Relaxed crystal structures

PbBi2Ta2O9 (Cmc21), relaxed in r2SCAN:
{"group": "A2_1am", "cell": {"a": 5.589, "b": 5.568, "c": 25.178}, "sites": [["Pb", "4a", 0.99, 0.2532, 0], ["Bi", "8b", 0.4197, 0.7798, 0.2002], ["Ta", "8b", 0.5106, 0.7492, 0.4154], ["O", "4a", 0.5401, 0.2888, 0], ["O", "8b", 0.5355, 0.6897, 0.3422], ["O", "8b", 0.7151, 0.9803, 0.25], ["O", "8b", 0.7692, 0.9919, 0.0706], ["O", "8b", 0.7907, 0.9841, 0.5853]]}

BaBi4Ti4O15 (Cmc21), relaxed in r2SCAN:
{"group": "A2_1am", "cell": {"a": 5.587, "b": 5.512, "c": 40.685}, "sites": [["Ba", "4a", 0.0351, 0.2504, 0], ["Bi", "8b", 0.9614, 0.2538, 0.1028], ["Bi", "8b", 0.926, 0.2239, 0.2191], ["Ti", "8b", 0.5206, 0.2527, 0.0496], ["Ti", "8b", 0.5146, 0.2504, 0.1509], ["O", "4a", 0.5449, 0.2326, 0], ["O", "8b", 0.5692, 0.2991, 0.0971], ["O", "8b", 0.5351, 0.194, 0.1935], ["O", "8b", 0.8006, 0.5024, 0.0473], ["O", "8b", 0.8103, 0.0071, 0.0533], ["O", "8b", 0.7782, 0.984, 0.1379], ["O", "8b", 0.8249, 0.4653, 0.1474], ["O", "8b", 0.7177, 0.9839, 0.2501]]}

BaBi4Ti4O15 (Cmc21), relaxed in r2SCAN+U:
{"group": "A2_1am", "cell": {"a": 5.583, "b": 5.512, "c": 40.765}, "sites": [["Ba", "4a", 0.036, 0.2507, 0], ["Bi", "8b", 0.9625, 0.2537, 0.1028], ["Bi", "8b", 0.9273, 0.223, 0.2192], ["Ti", "8b", 0.5229, 0.2526, 0.0496], ["Ti", "8b", 0.5168, 0.25, 0.1509], ["O", "4a", 0.5445, 0.2321, 0], ["O", "8b", 0.5689, 0.2996, 0.0972], ["O", "8b", 0.5353, 0.1923, 0.1935], ["O", "8b", 0.8004, 0.5019, 0.0472], ["O", "8b", 0.8096, 0.0073, 0.0533], ["O", "8b", 0.7772, 0.9839, 0.1377], ["O", "8b", 0.8256, 0.4643, 0.1474], ["O", "8b", 0.7185, 0.9834, 0.2501]]}

PbBiVO5 (P-1), relaxed in r2SCAN:
{"group": "P-1", "cell": {"a": 7.162, "b": 7.46, "c": 5.651, "alpha": 112.97, "beta": 94.13, "gamma": 109.37}, "sites": [["Bi", "2i", 0.1197, 0.2798, 0.1884], ["Pb", "2i", 0.2732, 0.0271, 0.5667], ["V", "2i", 0.6611, 0.3573, 0.1601], ["O", "2i", 0.4015, 0.21, 0.0929], ["O", "2i", 0.7216, 0.621, 0.3695], ["O", "2i", 0.8083, 0.2777, 0.3207], ["O", "2i", 0.7266, 0.3322, 0.8757], ["O", "2i", 0.0091, -0.0132, 0.2334]]}

CaBi4Ti4O15 (Cmc21), relaxed in r2SCAN:
{"group": "A2_1am", "cell": {"a": 5.462, "b": 5.415, "c": 40.851}, "sites": [["Ca", "4a", -0.0066, 0.2602, 0], ["Bi", "8b", 0.9713, 0.2549, 0.1012], ["Bi", "8b", 0.9507, 0.2273, 0.2188], ["Ti", "8b", 0.5175, 0.2451, 0.046], ["Ti", "8b", 0.519, 0.2491, 0.1511], ["O", "4a", 0.5668, 0.1708, 0], ["O", "8b", 0.5654, 0.3139, 0.0934], ["O", "8b", 0.5281, 0.1931, 0.1936], ["O", "8b", 0.7646, 0.5396, 0.0385], ["O", "8b", 0.8449, 0.0467, 0.0528], ["O", "8b", 0.7735, 0.986, 0.1369], ["O", "8b", 0.8167, 0.4681, 0.1467], ["O", "8b", 0.7268, 0.9896, 0.25]]}

BaBi4Ti4O15 (Cc), relaxed in r2SCAN:
{"group": "Cc", "cell": {"a": 42.751, "b": 5.406, "c": 5.45, "beta": 89.94}, "sites": [["Ba", "4a", 0.1068, 0.2471, 0.0242], ["Bi", "4a", 0.0003, 0.2463, 0.9772], ["Bi", "4a", 0.8966, 0.2555, 0.9712], ["Bi", "4a", 0.2227, 0.2324, 0.9461], ["Bi", "4a", 0.7823, 0.2347, 0.9629], ["Ti", "4a", 0.0488, 0.2478, 0.528], ["Ti", "4a", 0.95, 0.2475, 0.5185], ["Ti", "4a", 0.1608, 0.248, 0.5205], ["Ti", "4a", 0.8485, 0.2478, 0.5205], ["O", "4a", -0.0042, 0.1755, 0.57], ["O", "4a", 0.0899, 0.2685, 0.5262], ["O", "4a", 0.9055, 0.3132, 0.5649], ["O", "4a", 0.2023, 0.2207, 0.5321], ["O", "4a", 0.8083, 0.2034, 0.5241], ["O", "4a", 0.0373, 0.5326, 0.7625], ["O", "4a", 0.0455, 0.0535, 0.8463], ["O", "4a", 0.9578, 0.532, 0.7715], ["O", "4a", 0.9449, 0.0432, 0.8433], ["O", "4a", 0.1493, 0.9995, 0.7764], ["O", "4a", 0.1517, 0.4981, 0.7761], ["O", "4a", 0.8627, 0.9858, 0.7701], ["O", "4a", 0.8546, 0.4677, 0.8162], ["O", "4a", 0.2539, 0.9936, 0.7302], ["O", "4a", 0.7536, 0.9919, 0.7343]]}

BaBi4Ti4O15 (P1), relaxed in r2SCAN:
{"group": "P1", "cell": {"a": 21.832, "b": 5.431, "c": 5.467, "alpha": 90.11, "beta": 89.19, "gamma": 82.35}, "sites": [["Bi", "1a", 0.23, 0.132, 0.01], ["Ba", "1a", 0.2069, 0.6222, 0.4941], ["Bi", "1a", 0.008, 0.2046, 0.9312], ["Bi", "1a", 0.0091, 0.7032, 0.4309], ["Bi", "1a", 0.8024, 0.3232, 0.9239], ["Bi", "1a", 0.8021, 0.798, 0.424], ["Ba", "1a", 0.433, 0.003, 0.9846], ["Bi", "1a", 0.4648, 0.4909, 0.4828], ["Bi", "1a", 0.5713, 0.424, 0.9753], ["Bi", "1a", 0.5714, 0.9332, 0.475], ["Ti", "1a", 0.1043, 0.1547, 0.4736], ["Ti", "1a", 0.1043, 0.659, 0.9796], ["Ti", "1a", 0.913, 0.2451, 0.4755], ["Ti", "1a", 0.9128, 0.7572, 0.9762], ["Ti", "1a", 0.3179, 0.0516, 0.4925], ["Ti", "1a", 0.3182, 0.5659, 0.9833], ["Ti", "1a", 0.7076, 0.3557, 0.4771], ["Ti", "1a", 0.707, 0.8669, 0.9772], ["O", "1a", 0.0042, 0.1284, 0.5264], ["O", "1a", 0.0044, 0.7755, 0.0222], ["O", "1a", 0.1872, 0.1416, 0.445], ["O", "1a", 0.1871, 0.5505, -0.0045], ["O", "1a", 0.8268, 0.3598, 0.5223], ["O", "1a", 0.8268, 0.7334, 0.0229], ["O", "1a", 0.3969, 0.0139, 0.4865], ["O", "1a", 0.3973, 0.522, 0.9815], ["O", "1a", 0.6295, 0.3736, 0.4773], ["O", "1a", 0.6285, 0.9332, 0.9778], ["O", "1a", 0.084, 0.4368, 0.7179], ["O", "1a", 0.0798, 0.3839, 0.2209], ["O", "1a", 0.1057, 0.9354, 0.7831], ["O", "1a", 0.0997, 0.8542, 0.2904], ["O", "1a", 0.931, 0.52, 0.7325], ["O", "1a", 0.931, 0.4546, 0.2282], ["O", "1a", 0.9049, 0.0506, 0.8045], ["O", "1a", 0.9055, 0.9556, 0.3049], ["O", "1a", 0.2959, 0.8183, 0.739], ["O", "1a", 0.2953, 0.8261, 0.2282], ["O", "1a", 0.295, 0.305, 0.7499], ["O", "1a", 0.2953, 0.3091, 0.2286], ["O", "1a", 0.7359, 0.0896, 0.7285], ["O", "1a", 0.7361, 0.1012, 0.2276], ["O", "1a", 0.7258, 0.582, 0.7589], ["O", "1a", 0.7256, 0.6216, 0.2583], ["O", "1a", 0.5183, 0.7014, 0.7222], ["O", "1a", 0.5182, 0.7017, 0.2367], ["O", "1a", 0.5176, 0.215, 0.7223], ["O", "1a", 0.5178, 0.2151, 0.2367]]}

BaBi4Ti4O15 (Cm), relaxed in r2SCAN:
{"group": "Cm", "cell": {"a": 5.497, "b": 42.07, "c": 5.495, "beta": 87.84}, "sites": [["Bi", "2a", 0.25, 0, 0.972], ["Bi", "2a", 0.7372, 0, 0.4591], ["Ba", "4b", 0.2846, 0.1004, 0.0064], ["Bi", "4b", 0.7499, 0.1097, 0.4718], ["Bi", "4b", 0.2109, 0.2205, 0.9396], ["Bi", "4b", 0.7056, 0.2197, 0.4381], ["Ti", "4b", 0.2835, 0.0497, 0.5094], ["Ti", "4b", 0.7876, 0.0497, 0.0052], ["Ti", "4b", 0.2697, 0.1548, 0.5052], ["Ti", "4b", 0.7831, 0.1549, -0.0084], ["O", "2a", 0.3162, 0, 0.5713], ["O", "2a", 0.8494, 0, 0.0378], ["O", "4b", 0.3428, 0.0935, 0.5009], ["O", "4b", 0.7792, 0.0935, 0.0647], ["O", "4b", 0.2901, 0.1966, 0.5072], ["O", "4b", 0.785, 0.1966, 0.0093], ["O", "4b", 0.5859, 0.0471, 0.7594], ["O", "4b", 0.5428, 0.039, 0.2646], ["O", "4b", 0.0935, 0.0471, 0.8152], ["O", "4b", 1.0378, 0.0471, 0.3077], ["O", "4b", 1.0513, 0.146, 0.7731], ["O", "4b", 0.0265, 0.1454, 0.2789], ["O", "4b", 0.5572, 0.1454, 0.748], ["O", "4b", 0.5452, 0.145, 0.2669], ["O", "4b", 0.9873, 0.2495, 0.7127], ["O", "4b", -0.0146, 0.2507, 0.2117]]}
